Relaxed surfaces of Tc4CN (P-6m2)

Miller indices refer to the conventional cell with roughly a = 2.8 Å, c = 9.7 Å. A slab's termination, or an adsorbate's site, needn't be the most stable one. Unless it was free, the lattice is the bulk crystal's, which may come from another functional.

A (0001) slab (4 C, 4 N and 16 Tc atoms), relaxed in r2SCAN:
24
Lattice="2.8297 0 0 0 4.9012 0 0 0 33.8178" pbc="T T F"
N 1.415 0.722 7.579
Tc 0 1.653 8.541
Tc 1.415 4.048 8.632
Tc 1.415 0.815 10.684
Tc 0 3.29 10.7
C 0 1.647 12.034
C 1.415 4.1 12.088
Tc 1.415 0.832 13.432
Tc 0 3.277 13.45
Tc 0 1.64 15.531
Tc 1.415 4.099 15.531
N 1.415 0.827 16.907
N 0 3.277 16.911
Tc 0 1.648 18.286
Tc 1.415 4.091 18.287
Tc 1.415 0.826 20.368
Tc 0 3.283 20.386
C 0 1.649 21.729
C 1.415 4.098 21.784
Tc 1.415 0.839 23.118
Tc 0 3.266 23.134
Tc 0 1.598 25.186
Tc 1.415 4.104 25.277
N 0 3.172 26.239

A (0001) slab (2 C, 2 N and 8 Tc atoms), relaxed in r2SCAN with the first 6 atoms held:
12
Lattice="2.8297 0 0 -1.4149 2.4506 0 0 0 32.4405" pbc="T T F"
C 0 1.634 12.064
Tc 1.415 0.817 13.435
Tc 0 1.634 15.532
N 1.415 0.817 16.909
Tc 0 1.634 18.286
Tc 1.415 0.817 20.383
N 1.415 0.817 7.444
Tc 0 1.634 8.506
Tc 1.415 0.817 10.685
C 0 1.634 21.74
Tc 1.415 0.817 23.127
Tc 0 1.634 25.141
